Relaxed structures: Pnma CaZrO3(001) on P21/c Pb2O3(100)

1 cell of CaZrO3(001) on 1 of Pb2O3(100), with [100] along [010]; the film is strained by −1.8% and −2.2% in the plane and +1.6% along its normal. The learned potential PET-MAD placed the film on the substrate, for up to three pairs of terminations. DFT then relaxed up to 6 Å on each side of the interface, with the rest of the substrate held and the rest of the film rigid, and the same atoms of each slab alone.

The interface (14 Ca, 90 O, 32 Pb and 14 Zr atoms), relaxed in r2SCAN+rVV10:
150
Lattice="5.6587 0 0 0 7.8235 0 0 0 60.48" pbc="T T F"
Pb 4.217 3.003 6.866
Pb 4.272 6.915 6.866
O 0.538 3.888 6.981
O 2.291 7.802 6.977
O 5.07 1.151 8.08
O 3.422 5.063 8.08
Pb 1.425 0.432 8.762
Pb 1.407 4.344 8.763
O 2.553 2.39 8.923
O 0.28 6.3 8.93
O 5.293 3.634 10.006
O 3.198 7.547 10.005
Pb 4.268 1.659 10.1
Pb 4.219 5.57 10.101
O 0.564 0.9 10.714
O 2.264 4.809 10.715
O 3.547 2.048 12.043
O 4.94 5.96 12.043
Pb 1.359 2.694 12.172
Pb 1.47 6.606 12.172
Pb 4.188 0.368 13.719
Pb 4.3 4.28 13.719
O 0.718 1.014 13.847
O 2.111 4.926 13.847
O 3.346 2.185 15.091
O 5.142 6.097 15.091
Pb 1.439 1.354 15.804
Pb 1.39 5.266 15.804
O 0.381 3.303 15.96
O 2.448 7.215 15.96
O 5.278 0.712 16.89
O 3.211 4.623 16.89
Pb 4.219 2.66 17.046
Pb 4.269 6.572 17.046
O 2.313 1.829 17.758
O 0.516 5.741 17.758
O 4.94 3 19.002
O 3.547 6.912 19.002
Pb 1.47 3.647 19.131
Pb 1.359 7.558 19.131
Pb 4.3 1.32 20.678
Pb 4.188 5.232 20.678
O 2.111 1.966 20.806
O 0.718 5.878 20.806
O 5.142 3.138 22.05
O 3.346 7.049 22.05
Pb 1.39 2.307 22.763
Pb 1.439 6.218 22.763
O 0.381 0.343 22.919
O 2.448 4.255 22.919
O 3.211 1.664 23.849
O 5.278 5.576 23.849
Pb 4.269 3.613 24.004
Pb 4.219 7.524 24.004
O 0.516 2.781 24.717
O 2.313 6.693 24.717
O 4.94 0.041 25.961
O 3.547 3.953 25.961
Pb 1.47 0.687 26.09
Pb 1.359 4.599 26.09
Pb 4.188 2.272 27.636
Pb 4.3 6.184 27.636
O 0.718 2.919 27.765
O 2.111 6.83 27.765
O 5.107 0.176 29.043
O 3.369 4.077 29.044
Pb 1.429 3.277 29.709
Pb 1.379 7.216 29.678
O 2.457 1.31 29.9
O 0.409 5.221 29.973
O 3.192 6.519 30.744
O 5.3 2.595 30.856
Pb 4.196 4.527 31.024
Pb 4.24 0.621 31.073
O 0.571 7.731 31.639
O 2.294 3.626 31.672
Pb 1.332 5.807 32.82
Pb 1.429 1.787 32.868
O 4.875 5.045 32.902
O 3.556 0.944 33.047
O 0.36 7.125 34.811
O 0.182 3.026 35.059
O 2.296 5.091 35.182
Ca 4.669 5.06 35.201
Ca 4.698 1.086 35.417
O 2.405 1.22 35.979
Zr 1.895 3.229 35.996
Zr 1.964 7.015 35.96
O 3.895 6.715 36.806
O 3.761 3.644 36.971
O 1.16 6.746 37.711
O 1.136 3.51 37.771
O 5.21 1.21 37.897
Zr 4.893 3.151 38.574
Zr 4.909 7.091 38.572
Ca 2.445 5.114 38.676
Ca 1.784 1.221 38.777
O 4.724 5.134 39.234
O 3.25 7.525 39.748
O 3.261 2.696 39.785
O 0.391 2.711 40.335
O 0.39 7.528 40.335
O 1.85 5.12 40.828
Ca 4.642 1.208 41.399
Zr 2.092 3.164 41.463
Ca 5.199 5.12 41.526
Zr 2.091 7.075 41.462
O 2.332 1.208 42.096
O 3.792 3.617 42.591
O 3.792 6.623 42.589
O 0.963 3.616 43.164
O 0.962 6.623 43.164
O 5.162 1.208 43.658
Ca 2.37 5.12 44.228
Zr 4.922 3.164 44.292
Zr 4.92 7.075 44.291
Ca 1.813 1.208 44.355
O 4.68 5.12 44.925
O 3.22 2.712 45.419
O 3.22 7.528 45.418
O 0.391 2.711 45.994
O 0.39 7.528 45.994
O 1.85 5.12 46.487
Ca 4.642 1.208 47.057
Zr 2.092 3.164 47.121
Zr 2.091 7.075 47.12
Ca 5.199 5.12 47.184
O 2.332 1.208 47.755
O 3.792 3.617 48.249
O 3.792 6.623 48.248
O 0.94 3.644 48.796
O 0.938 6.596 48.795
O 5.152 1.208 49.328
Ca 2.393 5.121 49.828
Ca 1.804 1.209 49.978
Zr 4.963 3.165 49.98
Zr 4.962 7.074 49.979
O 4.638 5.12 50.622
O 3.116 2.814 50.96
O 3.113 7.421 50.956
O 0.466 2.797 51.61
O 0.465 7.445 51.61
Zr 2.35 3.09 52.768
Zr 2.349 7.152 52.767
O 1.804 5.121 52.864
Ca 5.137 5.122 52.858
Ca 5.191 1.211 53.085
O 1.833 1.21 53.48
O 4.099 3.22 53.602
O 4.098 7.024 53.601

The strained slab of Pnma CaZrO3(001) alone (14 Ca, 42 O and 14 Zr atoms), relaxed in r2SCAN+rVV10:
70
Lattice="5.6587 0 0 0 7.8235 0 0 0 32" pbc="T T F"
O 0.078 3.118 6.688
O 0.077 7.133 6.69
O 2.348 5.125 6.816
Ca 4.646 5.125 7.219
O 2.361 1.213 7.434
Ca 4.695 1.215 7.439
Zr 1.828 3.245 7.52
Zr 1.828 7.005 7.521
O 3.701 3.528 8.683
O 3.699 6.719 8.685
O 1.052 3.531 9.325
O 1.052 6.718 9.326
O 5.206 1.213 9.668
Zr 4.878 3.168 10.317
Ca 2.378 5.125 10.308
Zr 4.878 7.081 10.316
Ca 1.783 1.212 10.465
O 4.687 5.124 10.958
O 3.233 2.689 11.491
O 3.232 7.56 11.491
O 0.381 2.716 12.045
O 0.38 7.532 12.045
O 1.84 5.124 12.538
Ca 4.632 1.212 13.109
Zr 2.082 3.168 13.173
Ca 5.189 5.124 13.236
Zr 2.081 7.08 13.172
O 2.322 1.212 13.806
O 3.782 3.621 14.301
O 3.782 6.627 14.299
O 0.954 3.621 14.874
O 0.952 6.627 14.874
O 5.151 1.212 15.368
Ca 2.36 5.124 15.938
Zr 4.912 3.168 16.002
Zr 4.91 7.08 16.001
Ca 1.803 1.213 16.065
O 4.67 5.124 16.636
O 3.21 2.716 17.129
O 3.21 7.532 17.128
O 0.381 2.716 17.704
O 0.38 7.532 17.704
O 1.84 5.124 18.197
Ca 4.632 1.212 18.767
Zr 2.082 3.168 18.831
Zr 2.081 7.08 18.83
Ca 5.189 5.124 18.894
O 2.322 1.212 19.465
O 3.782 3.621 19.959
O 3.782 6.627 19.957
O 0.93 3.648 20.506
O 0.928 6.6 20.505
O 5.142 1.212 21.038
Ca 2.383 5.125 21.538
Ca 1.794 1.213 21.688
Zr 4.953 3.169 21.689
Zr 4.952 7.079 21.689
O 4.628 5.124 22.332
O 3.106 2.818 22.67
O 3.103 7.426 22.666
O 0.456 2.802 23.32
O 0.455 7.449 23.32
Zr 2.34 3.094 24.478
Zr 2.339 7.156 24.477
O 1.794 5.125 24.574
Ca 5.128 5.126 24.568
Ca 5.181 1.215 24.795
O 1.823 1.214 25.19
O 4.09 3.224 25.312
O 4.088 7.028 25.311
